Relaxed structures: R-3m Bi(01-12) on Pnma P2O5(100)

3 cells of Bi(01-12) on 2 of P2O5(100), with [01-1-1] along [010]; the film is strained by +4.6% and +2.0% in the plane and −1.1% along its normal. The learned potential PET-MAD placed the film on the substrate, for up to three pairs of terminations. DFT then relaxed up to 6 Å on each side of the interface, with the rest of the substrate held and the rest of the film rigid, and the same atoms of each slab alone.

The interface (Bi24O80P32), relaxed in r2SCAN+rVV10:
136
Lattice="4.8876 0 0 0 14.1895 0 0 0 44.8" pbc="T T F"
O 3.651 6.561 6.831
O 3.651 13.655 6.831
P 3.666 5.934 8.125
P 3.666 13.029 8.125
O 0.006 4.971 8.407
O 2.451 4.96 8.424
O 0.006 12.065 8.407
O 2.451 12.054 8.424
O 3.665 2.228 8.531
O 3.665 9.322 8.531
P 1.223 4.912 9.414
O 3.667 6.874 9.409
P 1.223 12.006 9.414
O 3.667 13.969 9.409
P 3.665 1.339 9.668
P 3.665 8.433 9.668
O 1.217 3.374 9.765
O 1.217 10.468 9.765
O 1.219 5.878 10.489
O 1.219 12.973 10.489
O 0.008 1.429 10.658
O 2.433 1.428 10.657
O 0.008 8.523 10.658
O 2.433 8.523 10.657
P 1.22 2.371 10.976
P 1.22 9.466 10.976
O 3.665 4.155 11.326
O 3.665 11.25 11.326
O 1.221 2.894 12.332
O 1.221 9.989 12.332
P 3.666 4.648 12.695
P 3.666 11.743 12.695
O 2.451 5.58 13.042
O 4.88 5.58 13.042
O 2.451 12.675 13.042
O 4.88 12.675 13.042
O 3.666 1.127 13.125
O 3.666 8.222 13.125
O 3.666 3.616 13.874
O 3.666 10.711 13.874
P 1.222 5.626 14.023
P 1.222 12.721 14.023
P 3.666 2.079 14.207
P 3.666 9.174 14.207
O 1.222 0.068 14.356
O 1.222 7.163 14.356
O 1.222 4.675 15.104
O 1.222 11.77 15.104
O 0.007 2.032 15.187
O 2.437 2.032 15.187
O 0.007 9.127 15.187
O 2.437 9.127 15.187
P 1.222 1.107 15.527
P 1.222 8.202 15.527
O 3.666 6.475 15.855
O 3.666 13.57 15.855
O 1.222 0.62 16.897
O 1.222 7.714 16.897
P 3.666 5.988 17.225
P 3.666 13.082 17.225
O 3.666 2.42 17.648
O 2.451 5.062 17.566
O 4.88 5.062 17.566
O 3.666 9.515 17.648
O 2.451 12.157 17.566
O 4.88 12.157 17.566
O 3.666 7.026 18.397
O 3.666 14.121 18.397
P 1.222 5.016 18.546
P 1.222 12.111 18.546
P 3.666 1.468 18.73
P 3.666 8.563 18.73
O 1.222 3.479 18.879
O 1.222 10.574 18.879
O 1.222 5.967 19.627
O 1.222 13.062 19.627
O 0.007 1.515 19.71
O 2.437 1.515 19.71
O 0.007 8.61 19.71
O 2.437 8.61 19.71
P 1.221 2.446 20.058
P 1.222 9.541 20.058
O 3.644 4.173 20.388
O 3.686 11.267 20.388
O 1.214 2.942 21.426
O 1.229 10.037 21.426
P 3.631 4.71 21.741
P 3.697 11.804 21.741
O 2.426 5.667 22.047
O 0.015 12.76 22.046
O 4.846 5.651 22.055
O 2.482 12.746 22.053
O 3.664 1.223 22.235
O 3.663 8.316 22.236
O 3.599 3.722 22.964
P 1.194 5.763 23.033
O 3.724 10.816 22.964
P 1.247 12.857 23.031
O 1.254 0.237 23.249
P 3.684 2.187 23.311
O 1.187 7.332 23.252
P 3.644 9.281 23.311
O 0.084 2.199 24.22
O 1.201 4.891 24.182
O 2.361 9.289 24.227
O 1.241 11.986 24.181
O 2.524 2.053 24.384
O 4.808 9.153 24.379
P 1.226 1.154 24.551
P 1.213 8.249 24.554
O 1.093 0.464 25.807
O 1.336 7.559 25.811
Bi 0.291 3.066 28.492
Bi 2.22 5.485 28.488
Bi 2.207 10.158 28.465
Bi 0.279 12.577 28.517
Bi 2.305 0.721 28.639
Bi 0.197 7.815 28.669
Bi 4.733 3.109 31.496
Bi 2.679 5.441 31.494
Bi 2.672 10.199 31.479
Bi 4.725 12.531 31.516
Bi 2.733 0.731 31.617
Bi 4.667 7.826 31.645
Bi 2.334 0.75 35.022
Bi 0.333 3.113 35.034
Bi 2.334 5.479 35.022
Bi 0.333 7.843 35.034
Bi 2.334 10.209 35.022
Bi 0.333 12.573 35.034
Bi 2.835 0.746 38.062
Bi 4.814 3.112 38.058
Bi 2.835 5.476 38.062
Bi 4.814 7.842 38.058
Bi 2.835 10.206 38.062
Bi 4.814 12.572 38.058

The strained slab of R-3m Bi(01-12) alone (Bi24), relaxed in r2SCAN+rVV10:
24
Lattice="4.8876 0 0 0 14.1895 0 0 0 23.04" pbc="T T F"
Bi 2.254 0.739 6.761
Bi 0.261 3.104 6.8
Bi 2.254 5.469 6.762
Bi 0.262 7.834 6.8
Bi 2.254 10.199 6.762
Bi 0.261 12.564 6.8
Bi 2.705 0.74 9.764
Bi 4.723 3.105 9.796
Bi 2.705 5.469 9.765
Bi 4.723 7.834 9.796
Bi 2.705 10.199 9.765
Bi 4.723 12.564 9.796
Bi 2.669 0.755 13.265
Bi 0.668 3.119 13.277
Bi 2.669 5.485 13.265
Bi 0.668 7.849 13.277
Bi 2.669 10.215 13.265
Bi 0.668 12.579 13.277
Bi 3.169 0.752 16.306
Bi 0.261 3.118 16.301
Bi 3.169 5.482 16.306
Bi 0.261 7.848 16.301
Bi 3.169 10.212 16.306
Bi 0.261 12.578 16.301
